Relaxed point defects in InSnS2Cl (Pnma)

Each is one defect in a periodic cell, named by the atoms that it adds and removes. Nearby atoms may have rearranged, and its site needn't be the most stable one. Unless it was free, the lattice is the bulk crystal's, which may come from another functional.

In in place of one Cl atom (Cl11In13S24Sn12, charge +3, atomic moments summing to 0.6 μB), relaxed in r2SCAN+rVV10:
60
Lattice="8.9585 3.8782 0 0 11.6345 0 0 -3.8782 13.9436" pbc="T T T"
S 5.938 8.784 0.049
S 5.925 4.766 0.105
In 1.258 0.952 0.539
In 1.292 4.866 0.727
In 1.308 8.703 0.707
Sn 4.812 2.898 1.499
Sn 4.849 10.629 1.515
S 8.88 6.752 1.58
S 8.824 10.674 1.566
S 8.903 14.56 1.568
Sn 4.738 6.774 1.928
Cl 2.938 4.787 2.749
Cl 2.956 8.797 2.74
In 4.128 0.969 3.695
Cl 7.252 8.742 4.142
Cl 6.977 12.623 4.142
Cl 7.208 4.832 4.152
Sn 0.182 2.917 5.107
Sn 0.188 6.799 5.103
Sn 0.169 -0.966 5.158
S 4.288 6.802 5.345
S 4.264 2.825 5.469
S 4.273 10.752 5.472
In 5.729 4.907 6.259
In 5.747 8.683 6.26
In 5.817 0.972 6.606
S 1.343 4.886 6.835
S 1.319 0.944 6.901
S 1.374 8.754 6.89
S 7.426 2.938 7.145
S 7.47 6.787 7.122
S 7.445 10.64 7.106
In 3.141 6.806 7.644
In 3.057 2.912 7.756
In 3.064 10.69 7.778
S 4.527 4.832 8.526
S 4.548 8.768 8.532
S 4.448 0.995 8.72
Sn 8.575 4.869 8.935
Sn 8.634 8.746 8.915
Sn 8.742 12.593 8.982
Cl 1.548 2.925 9.826
Cl 1.645 6.797 9.796
Cl 1.582 -0.987 9.878
Cl 6.186 6.78 11.048
Cl 6.162 10.666 11.058
Cl 6.113 2.897 11.192
Sn 4.3 8.716 11.797
Sn 4.194 0.974 11.991
Sn 4.172 4.822 11.981
S 0.092 -2.914 12.237
S 0.207 0.952 12.316
S 0.214 4.851 12.297
In 7.8 6.779 13.13
In 7.78 2.928 13.197
In 7.759 10.633 13.157
S 2.99 -1.056 13.718
S 3.027 6.839 13.709
S 3.082 2.907 13.807
S 5.953 8.73 13.93

In in place of one Cl atom (Cl11In13S24Sn12, charge -1, atomic moments summing to 0.6 μB), loosely relaxed in r2SCAN+rVV10:
60
Lattice="8.9585 3.8782 0 0 11.6345 0 0 -3.8782 13.9436" pbc="T T T"
S 6.03 8.66 0.029
S 5.945 12.577 0.002
S 6.062 4.931 0.057
In 1.277 8.696 0.732
In 1.311 4.848 0.77
In 1.362 0.928 0.967
S 8.813 6.842 1.605
S 8.803 10.653 1.586
S 8.742 14.434 1.589
Sn 4.814 10.843 1.747
Sn 4.865 2.644 1.841
Sn 4.881 6.791 1.79
Cl 2.873 4.76 2.811
Cl 2.806 8.809 2.8
In 2.716 0.968 3.656
Cl 7.174 8.806 4.112
Cl 7.295 4.848 4.16
Cl 7.162 12.586 4.152
Sn 0.143 6.795 5.016
Sn 0.253 -0.908 5.07
Sn 0.269 2.848 5.063
S 4.276 6.796 5.328
S 4.284 2.878 5.368
S 4.236 10.737 5.362
In 5.693 4.882 6.243
In 5.682 8.722 6.218
In 5.729 0.976 6.321
S 1.383 4.875 6.819
S 1.393 8.744 6.834
S 1.295 0.999 6.883
S 7.44 2.925 7.14
S 7.426 6.794 7.106
S 7.446 10.666 7.06
In 3.147 6.805 7.647
In 3.128 2.943 7.693
In 3.115 10.674 7.693
S 4.562 4.864 8.54
S 4.566 8.757 8.525
S 4.503 0.985 8.571
Sn 8.65 8.729 8.836
Sn 8.503 4.871 8.88
Sn 8.659 12.63 8.862
Cl 1.577 -0.966 9.779
Cl 1.591 2.949 9.764
Cl 1.645 6.791 9.767
Cl 6.468 2.893 10.926
Cl 6.195 6.751 11.085
Cl 6.24 10.705 11.113
Sn 4.302 0.968 12.108
Sn 4.293 4.791 12.063
Sn 4.03 8.723 12.095
S 0.197 4.824 12.331
S 0.382 -2.919 12.445
S 0.302 0.969 12.353
In 7.825 2.878 13.145
In 7.764 6.734 13.159
In 7.824 10.718 13.164
S 3.147 6.668 13.684
S 3.193 -0.91 13.762
S 3.078 2.901 13.861

In in place of one Cl atom (Cl11In13S24Sn12, charge -3, atomic moments summing to 0.6 μB), loosely relaxed in r2SCAN+rVV10:
60
Lattice="8.9585 3.8782 0 0 11.6345 0 0 -3.8782 13.9436" pbc="T T T"
S 6.06 4.938 0.048
S 3.086 6.966 0.15
S 5.888 12.597 0.161
In 1.173 8.719 0.73
In 1.275 1.076 0.842
In 1.255 4.915 0.767
S 8.674 6.923 1.485
S 8.697 10.673 1.573
S 8.742 14.511 1.681
Sn 4.615 2.831 1.867
Sn 5.13 7.437 1.901
Sn 4.348 10.361 2.234
Cl 2.7 4.819 2.857
Cl 2.33 8.731 3.18
In 2.712 0.955 3.282
Cl 7.394 4.862 4.14
Cl 7.083 12.456 4.092
Cl 7.309 8.758 4.194
Sn 0.518 -0.878 4.362
Sn 0.432 2.752 5.055
Sn 0.189 6.829 5.051
S 4.402 6.75 5.343
S 4.352 2.875 5.361
S 4.362 10.607 5.422
In 5.779 0.966 6.304
In 5.793 4.814 6.286
In 5.785 8.662 6.314
S 1.456 4.862 6.809
S 1.431 1.003 6.871
S 1.488 8.675 6.852
S 7.542 2.881 7.111
S 7.545 6.756 7.096
S 7.509 10.658 7.102
In 3.192 6.79 7.645
In 3.186 2.886 7.69
In 3.161 10.611 7.684
S 4.598 4.836 8.546
S 4.567 0.928 8.566
S 4.617 8.707 8.592
Sn 8.548 4.791 8.799
Sn 8.667 12.653 8.786
Sn 8.781 8.714 8.86
Cl 1.643 -0.977 9.799
Cl 1.671 2.993 9.8
Cl 1.735 6.692 9.816
Cl 6.651 2.807 10.719
Cl 6.139 6.841 11.074
Cl 6.016 10.683 11.096
Sn 4.31 1.089 12.145
Sn 3.987 4.72 12.134
Sn 4.159 8.7 12.182
S 0.34 1.109 12.32
S 0.313 -3.019 12.41
S 0.061 4.906 12.365
In 7.865 2.909 12.957
In 7.639 6.775 13.168
In 7.568 10.72 13.242
S 3.126 -0.755 13.65
S 6.071 4.671 13.677
S 3.099 6.561 13.846

In in place of one S atom (Cl12In13S23Sn12, charge +1), relaxed in r2SCAN+rVV10:
60
Lattice="8.9585 3.8782 0 0 11.6345 0 0 -3.8782 13.9436" pbc="T T T"
S 6.015 4.832 0.091
S 5.995 8.64 0.147
S 6.007 12.669 0.084
In 1.32 0.9 0.696
In 1.341 8.732 0.714
In 1.401 4.851 0.856
S 8.941 6.773 1.615
S 8.908 10.648 1.642
S 8.871 14.517 1.599
Sn 4.957 2.899 1.819
Sn 4.872 6.754 1.969
Sn 4.887 10.574 2.391
Cl 2.848 0.979 2.825
Cl 2.936 8.722 2.846
Cl 2.895 4.754 2.914
Cl 6.647 8.704 3.636
Cl 7.118 4.88 4.042
Cl 7.283 12.637 4.083
Sn 0.14 3.419 4.767
Sn 0.037 -1.127 4.992
Sn 0.441 6.476 5.124
S 4.429 10.714 5.174
S 4.224 6.709 5.395
In 1.897 1.27 5.643
S 4.183 2.81 5.561
In 5.648 8.696 6.17
In 5.791 0.927 6.297
In 5.834 4.949 6.269
S 1.283 8.699 6.625
S 7.523 6.936 6.858
S 7.491 10.502 6.939
S 7.434 2.957 7.034
S 1.59 4.825 6.977
In 2.922 10.79 7.463
In 3.196 6.835 7.738
In 3.586 3.057 8.052
S 4.419 8.919 8.457
S 4.629 0.849 8.587
S 4.836 5.069 8.678
Sn 8.62 8.612 8.728
Sn 8.634 12.519 8.742
Cl 1.667 2.71 9.648
Cl 1.309 -0.912 9.734
Cl 1.615 6.893 9.769
Sn 8.257 4.739 9.869
Cl 6.506 2.904 10.916
Cl 6.2 10.663 11.084
Cl 6.218 6.811 11.179
Sn 4.247 0.912 12.112
Sn 4.252 8.699 12.08
Sn 4.141 4.865 12.249
S 0.247 4.781 12.342
S 0.209 -2.896 12.359
S 0.142 0.99 12.366
In 7.781 10.611 13.145
In 7.714 2.879 13.288
In 7.7 6.834 13.338
S 3.131 -0.933 13.811
S 3.082 2.853 13.883
S 3.162 6.754 13.88

In in place of one S atom (Cl12In13S23Sn12, charge +3), loosely relaxed in r2SCAN+rVV10:
60
Lattice="8.9585 3.8782 0 0 11.6345 0 0 -3.8782 13.9436" pbc="T T T"
S 5.886 4.861 0.126
S 5.89 12.638 0.137
S 5.866 8.706 0.161
In 1.319 0.993 0.695
In 1.261 8.669 0.719
In 1.239 4.88 0.772
S 8.769 10.678 1.648
S 8.842 14.548 1.594
S 8.842 6.77 1.662
Sn 4.784 2.93 1.882
Sn 4.747 6.773 1.92
Sn 4.773 10.666 1.921
Cl 2.76 0.959 2.875
Cl 2.747 4.828 2.904
Cl 2.714 8.787 2.908
Cl 7.358 4.799 4.006
Cl 7.372 8.666 4.073
Sn 0.401 10.607 4.132
Cl 7.442 12.714 4.162
Sn 0.228 2.999 4.419
Sn 0.486 6.826 5.192
S 4.49 2.856 5.42
S 4.473 6.816 5.367
S 4.452 10.662 5.401
In 5.843 4.87 6.173
In 5.892 0.924 6.328
In 5.907 8.715 6.287
S 1.626 4.846 6.832
S 1.538 8.76 6.827
In 0.839 0.791 7.022
S 7.729 6.62 7.032
S 7.621 10.642 7.072
S 7.623 3.063 7.297
In 3.204 6.868 7.631
In 3.365 2.975 7.708
In 3.449 10.516 7.754
S 4.635 0.974 8.566
S 4.713 4.918 8.622
S 4.782 8.611 8.615
Sn 8.882 8.62 8.828
Sn 8.843 12.679 8.883
Sn 7.247 4.845 9.351
Cl 1.66 -0.835 9.61
Cl 1.641 2.694 9.575
Cl 1.782 6.754 9.817
Cl 6.127 2.858 11.102
Cl 6.043 10.69 11.093
Cl 6.05 6.834 11.242
Sn 4.096 0.939 12.08
Sn 4.142 8.755 12.079
Sn 4.049 4.852 12.167
S 0.102 -2.9 12.409
S 0.1 0.944 12.402
S 0.119 4.853 12.371
In 7.597 10.653 13.106
In 7.62 2.918 13.251
In 7.676 6.786 13.29
S 3.021 -0.936 13.868
S 3.008 2.899 13.893
S 3.033 6.78 13.874

In in place of one S atom (Cl12In13S23Sn12, charge -1), relaxed in r2SCAN+rVV10:
60
Lattice="8.9585 3.8782 0 0 11.6345 0 0 -3.8782 13.9436" pbc="T T T"
S 5.98 4.857 0.107
S 5.978 8.639 0.111
S 5.954 12.664 0.14
In 1.335 0.915 0.656
In 1.322 8.743 0.701
In 1.378 4.852 0.814
S 8.934 6.776 1.576
S 8.894 10.639 1.621
S 8.897 14.548 1.622
Sn 4.827 6.824 1.917
Sn 4.828 2.883 2.026
Sn 5.039 10.655 2.702
Cl 2.89 1.042 2.786
Cl 2.87 8.66 2.821
Cl 2.853 4.817 2.885
Cl 6.746 8.749 3.747
Cl 6.821 12.531 3.683
Cl 7.291 4.936 4.089
Sn 0.193 3.183 4.935
Sn 0.336 10.323 4.976
Sn 0.487 6.762 5.156
S 4.266 10.682 5.24
S 4.393 2.967 5.26
S 4.248 6.748 5.424
In 5.749 1.01 6.114
In 5.811 4.863 6.219
In 5.669 8.706 6.183
In 1.528 0.985 6.33
S 7.432 10.651 6.83
S 7.569 2.814 6.932
S 1.457 4.949 6.858
S 1.436 8.596 6.857
S 7.495 6.898 6.973
In 3.221 2.865 7.657
In 3.261 6.761 7.815
In 3.122 10.749 7.796
S 4.81 0.96 8.508
S 4.665 4.766 8.553
S 4.59 8.822 8.552
Sn 8.618 8.748 8.747
Sn 8.475 12.567 8.679
Cl 1.409 2.884 9.841
Cl 1.399 -0.935 9.9
Sn 8.417 4.841 9.893
Cl 1.722 6.748 9.853
Cl 6.406 2.888 10.981
Cl 6.231 6.759 11.11
Cl 6.188 10.699 11.115
Sn 4.307 0.926 12.065
Sn 4.15 4.869 12.179
Sn 4.17 8.689 12.179
S 0.163 -2.924 12.351
S 0.092 1.006 12.384
S 0.14 4.806 12.373
In 7.708 10.637 13.237
In 7.672 2.856 13.274
In 7.612 6.855 13.371
S 3.112 -0.921 13.803
S 3.068 2.872 13.843
S 3.115 6.749 13.801

In in place of one S atom (Cl12In13S23Sn12, charge -3), relaxed in r2SCAN+rVV10:
60
Lattice="8.9585 3.8782 0 0 11.6345 0 0 -3.8782 13.9436" pbc="T T T"
S 5.926 4.842 0.113
S 5.967 8.653 0.117
S 5.946 12.661 0.15
In 1.319 0.935 0.669
In 1.319 8.764 0.695
In 1.242 4.834 0.764
S 8.85 6.729 1.609
S 8.858 10.703 1.622
S 8.888 14.553 1.633
Sn 4.769 2.868 1.933
Sn 4.806 6.813 1.851
Sn 5.151 10.642 2.707
Cl 2.864 1.008 2.815
Cl 2.788 4.849 2.808
Cl 2.885 8.679 2.792
Cl 6.784 8.737 3.735
Cl 6.906 12.521 3.717
Cl 7.341 4.958 4.108
Sn 0.289 3.043 5.012
Sn 0.567 -1.154 5.089
S 4.399 3.011 5.235
Sn 0.5 6.717 5.172
S 4.29 10.65 5.207
S 4.225 6.75 5.406
In 5.739 1.012 6.055
In 5.807 4.88 6.176
In 5.67 8.708 6.187
S 7.446 10.644 6.833
In 1.286 1.042 6.88
S 7.562 2.766 6.872
S 1.464 4.968 6.892
S 1.41 8.551 6.856
S 7.455 6.955 6.964
In 3.305 2.825 7.652
In 3.27 6.748 7.813
In 3.158 10.772 7.809
S 4.959 0.912 8.493
S 4.727 4.772 8.527
S 4.587 8.802 8.558
Sn 8.394 12.557 8.65
Sn 8.675 8.762 8.816
Sn 8.621 4.836 9.24
Cl 1.477 -1.014 9.928
Cl 1.404 2.986 9.932
Cl 1.771 6.727 9.886
Cl 6.17 2.806 11.113
Cl 6.183 10.686 11.123
Cl 6.124 6.826 11.189
Sn 4.277 0.96 12.04
Sn 4.149 4.885 12.173
Sn 4.164 8.689 12.167
S 0.113 -2.934 12.352
S 0.151 0.985 12.403
S 0.118 4.848 12.369
In 7.688 2.904 13.235
In 7.673 6.806 13.3
In 7.67 10.644 13.279
S 3.05 -0.971 13.841
S 3.059 2.894 13.804
S 3.089 6.768 13.792

In in place of one S atom (Cl12In13S23Sn12, charge +2, atomic moments summing to 0.6 μB), loosely relaxed in r2SCAN+rVV10:
60
Lattice="8.9585 3.8782 0 0 11.6345 0 0 -3.8782 13.9436" pbc="T T T"
S 5.904 4.83 0.111
S 5.914 8.719 0.13
S 5.909 12.652 0.113
In 1.359 0.98 0.662
In 1.299 8.691 0.701
In 1.282 4.898 0.767
S 8.868 6.773 1.613
S 8.906 14.565 1.637
S 8.817 10.696 1.651
Sn 4.801 2.943 1.881
Sn 4.865 10.672 1.873
Sn 4.784 6.778 1.956
Cl 2.786 0.946 2.821
Cl 2.896 8.7 2.812
Cl 2.819 4.869 2.864
Cl 7.121 4.879 3.889
Cl 7.178 8.599 4
Sn 0.747 10.445 4.151
Sn 0.027 2.822 4.344
Cl 7.448 12.793 4.255
Sn 0.371 6.771 5.189
S 4.277 10.829 5.339
S 4.418 6.881 5.408
S 4.487 2.949 5.492
In 5.835 4.973 6.19
In 5.654 8.921 6.206
In 5.855 0.955 6.337
In 0.745 0.522 6.725
S 1.38 8.662 6.833
S 1.662 4.851 6.886
S 7.487 10.535 7.034
S 7.893 6.393 7.056
S 7.602 2.944 7.481
In 3.144 6.925 7.676
In 3.171 10.771 7.736
In 3.449 3.097 7.825
S 4.643 1.027 8.604
S 4.819 5.047 8.632
S 4.598 8.81 8.557
Sn 8.921 8.58 8.849
Sn 8.835 12.633 9.006
Sn 7.361 4.802 9.333
Cl 1.715 2.751 9.661
Cl 1.626 -1.065 9.882
Cl 1.821 6.662 9.913
Cl 6.154 2.841 11.12
Cl 6.083 10.668 11.1
Cl 6.095 6.891 11.216
Sn 4.189 8.758 11.995
Sn 4.113 0.935 12.082
Sn 4.082 4.862 12.148
S 0.108 -2.922 12.393
S 0.131 0.955 12.396
S 0.135 4.852 12.369
In 7.649 2.916 13.237
In 7.623 10.65 13.154
In 7.707 6.785 13.28
S 3.038 -0.936 13.862
S 3.056 2.905 13.868
S 3.082 6.768 13.854

In in place of one S atom (Cl12In13S23Sn12, charge -2, atomic moments summing to 0.6 μB), loosely relaxed in r2SCAN+rVV10:
60
Lattice="8.9585 3.8782 0 0 11.6345 0 0 -3.8782 13.9436" pbc="T T T"
S 5.95 4.845 0.107
S 5.975 8.654 0.132
S 5.954 12.658 0.157
In 1.329 0.929 0.669
In 1.293 4.836 0.733
In 1.325 8.748 0.695
S 8.877 6.753 1.583
S 8.872 10.665 1.6
S 8.888 14.547 1.623
Sn 4.774 2.885 1.921
Sn 4.802 6.801 1.858
Sn 5.062 10.653 2.658
Cl 2.876 1.015 2.813
Cl 2.799 4.835 2.814
Cl 2.877 8.671 2.811
Cl 6.876 12.51 3.75
Cl 6.784 8.756 3.762
Cl 7.315 4.924 4.105
Sn 0.405 -1.163 5.049
Sn 0.218 3.058 4.989
Sn 0.495 6.74 5.167
S 4.292 10.653 5.239
S 4.374 2.998 5.271
S 4.222 6.743 5.417
In 5.711 1.014 6.087
In 5.792 4.872 6.217
In 5.663 8.694 6.174
In 1.393 1.019 6.693
S 7.528 2.8 6.928
S 1.446 4.959 6.875
S 1.404 8.582 6.85
S 7.448 10.637 6.871
S 7.45 6.914 6.985
In 3.256 2.861 7.689
In 3.242 6.756 7.807
In 3.137 10.741 7.805
S 4.861 0.933 8.502
S 4.583 8.799 8.541
S 4.677 4.789 8.557
Sn 8.419 12.566 8.66
Sn 8.634 8.772 8.769
Sn 8.82 4.857 9.365
Cl 1.688 6.747 9.847
Cl 1.545 -1 9.995
Cl 1.532 2.974 9.967
Cl 6.229 2.838 11.073
Cl 6.185 10.688 11.111
Cl 6.164 6.801 11.154
Sn 4.313 0.954 12.027
Sn 4.173 4.888 12.179
Sn 4.18 8.673 12.18
S 0.126 -2.936 12.359
S 0.123 0.991 12.365
S 0.133 4.836 12.367
In 7.684 2.896 13.234
In 7.658 6.816 13.298
In 7.683 10.634 13.265
S 3.067 -0.962 13.811
S 3.06 2.891 13.804
S 3.101 6.764 13.819

In in place of one Sn atom (Cl12In13S24Sn11, charge -3), loosely relaxed in r2SCAN+rVV10:
60
Lattice="8.9585 3.8782 0 0 11.6345 0 0 -3.8782 13.9436" pbc="T T T"
S 2.992 2.76 0.042
S 5.862 4.742 0.074
S 6.022 8.925 0.058
S 3.05 10.772 0.142
S 5.968 12.589 0.111
In 1.132 0.97 0.949
In 1.318 8.752 0.86
In 1.027 4.772 0.996
S 8.547 6.747 1.566
Sn 5.385 6.827 1.639
S 8.751 10.742 1.635
S 8.677 14.478 1.622
Sn 4.889 2.929 1.788
Sn 4.924 10.659 1.877
Cl 2.768 4.861 2.768
Cl 2.795 8.782 2.909
Cl 2.506 0.996 3.076
Cl 7.26 4.867 4.074
Cl 7.279 8.692 4.111
Cl 7.272 12.588 4.185
Sn 0.243 2.868 4.989
Sn 0.379 -1.037 5.131
Sn 0.33 6.829 5.171
S 4.355 6.79 5.314
S 4.301 2.878 5.36
S 4.302 10.64 5.366
In 5.726 0.932 6.235
In 5.74 4.826 6.18
In 5.754 8.728 6.23
S 1.439 0.947 6.812
S 1.438 4.831 6.786
S 1.379 8.727 6.856
S 7.473 2.963 7.01
S 7.529 6.748 7.056
S 7.484 10.592 7.062
In 3.189 6.811 7.607
In 3.265 2.905 7.694
In 3.194 10.606 7.682
S 4.628 0.914 8.529
S 4.626 4.901 8.488
S 4.627 8.691 8.547
Sn 8.619 4.76 8.729
Sn 8.69 8.764 8.793
In 8.362 12.639 9.345
Cl 1.691 2.918 9.715
Cl 1.668 6.717 9.697
Cl 1.73 -0.943 9.799
Cl 5.207 2.921 10.986
Cl 6.501 6.718 11.029
Cl 6.233 10.616 11.143
Sn 3.684 1.06 12.217
Sn 4.081 4.961 12.159
Sn 4.042 8.719 12.283
S 0.521 -3.144 12.434
S 0.347 4.876 12.407
S 0.712 1.178 12.497
In 7.856 2.923 12.488
In 7.905 6.797 13.121
In 7.782 10.664 13.154
S 3.249 3.106 13.913

In in place of one Sn atom (Cl12In13S24Sn11, charge -1), relaxed in r2SCAN+rVV10:
60
Lattice="8.9585 3.8782 0 0 11.6345 0 0 -3.8782 13.9436" pbc="T T T"
S 5.918 4.849 0.112
S 5.91 8.728 0.119
S 5.904 12.604 0.114
In 1.249 0.962 0.739
In 1.258 4.856 0.714
In 1.253 8.72 0.715
S 8.818 6.797 1.592
S 8.804 10.667 1.595
S 8.807 14.53 1.607
Sn 4.775 2.915 1.867
Sn 4.774 6.788 1.879
Sn 4.777 10.663 1.874
Cl 2.823 0.975 2.792
Cl 2.825 4.847 2.796
Cl 2.829 8.722 2.793
Cl 7.266 4.895 4.087
Cl 7.259 8.677 4.082
Cl 7.28 12.61 4.145
Sn 0.243 2.911 5.105
Sn 0.321 -1.012 5.172
Sn 0.331 6.837 5.172
S 4.319 10.676 5.348
S 4.32 2.89 5.362
S 4.362 6.781 5.358
In 5.763 4.828 6.221
In 5.76 8.745 6.214
In 5.753 0.961 6.252
S 1.449 0.973 6.848
S 1.456 4.857 6.842
S 1.424 8.728 6.869
S 7.48 2.966 7.037
S 7.486 10.595 7.03
S 7.53 6.786 7.099
In 3.251 2.911 7.705
In 3.221 6.821 7.685
In 3.212 10.64 7.685
S 4.643 0.962 8.568
S 4.641 4.862 8.552
S 4.646 8.732 8.56
Sn 8.687 4.78 8.813
Sn 8.694 8.793 8.81
In 8.454 12.596 9.167
Cl 1.765 -0.901 9.824
Cl 1.685 2.908 9.777
Cl 1.773 6.712 9.825
Cl 6.12 6.785 11.146
Cl 6.121 2.925 11.159
Cl 6.106 10.649 11.165
Sn 4.173 0.968 12.067
Sn 4.174 4.852 12.066
Sn 4.159 8.718 12.066
S 0.142 0.971 12.338
S 0.135 4.848 12.339
S 0.161 -2.91 12.357
In 7.703 2.912 13.222
In 7.693 6.787 13.22
In 7.698 10.665 13.231
S 3.043 -0.967 13.821
S 3.041 2.906 13.827
S 3.04 6.78 13.833

In in place of one Sn atom (Cl12In13S24Sn11, charge -2, atomic moments summing to 0.6 μB), relaxed in r2SCAN+rVV10:
60
Lattice="8.9585 3.8782 0 0 11.6345 0 0 -3.8782 13.9436" pbc="T T T"
S 5.917 4.817 0.149
S 5.925 12.606 0.099
S 5.914 8.776 0.154
In 1.269 8.734 0.746
In 1.221 0.968 0.8
In 1.255 4.854 0.769
S 8.811 6.815 1.635
S 8.813 10.685 1.619
S 8.778 14.517 1.617
Sn 4.809 2.899 1.849
Sn 4.869 6.779 1.855
Sn 4.8 10.668 1.871
Cl 2.813 4.837 2.822
Cl 2.829 8.727 2.813
Cl 2.723 0.947 2.863
Cl 7.241 4.902 4.065
Cl 7.255 8.679 4.088
Cl 7.273 12.605 4.155
Sn 0.236 2.905 5.032
Sn 0.353 -1.023 5.161
Sn 0.331 6.843 5.169
S 4.353 6.791 5.349
S 4.307 2.887 5.355
S 4.309 10.676 5.352
In 5.741 0.959 6.244
In 5.748 4.828 6.2
In 5.747 8.747 6.217
S 1.448 0.969 6.828
S 1.45 4.853 6.817
S 1.403 8.732 6.859
S 7.478 2.977 7.013
S 7.479 10.593 7.032
S 7.521 6.78 7.065
In 3.253 2.911 7.696
In 3.208 6.815 7.671
In 3.205 10.64 7.692
S 4.631 4.872 8.535
S 4.639 0.958 8.557
S 4.636 8.722 8.559
Sn 8.658 4.786 8.763
Sn 8.689 8.781 8.785
In 8.424 12.615 9.198
Cl 1.681 2.919 9.746
Cl 1.747 -0.902 9.818
Cl 1.731 6.712 9.792
Cl 6.005 2.939 11.09
Cl 6.147 6.783 11.134
Cl 6.129 10.651 11.144
Sn 4.151 0.968 12.125
Sn 4.184 4.854 12.098
Sn 4.149 8.714 12.099
S 0.254 -2.955 12.366
S 0.247 1.015 12.356
S 0.171 4.838 12.356
In 7.745 2.911 13.146
In 7.725 6.773 13.22
In 7.729 10.669 13.206
S 3.084 2.907 13.85
S 3.035 -0.995 13.855
S 3.027 6.799 13.866
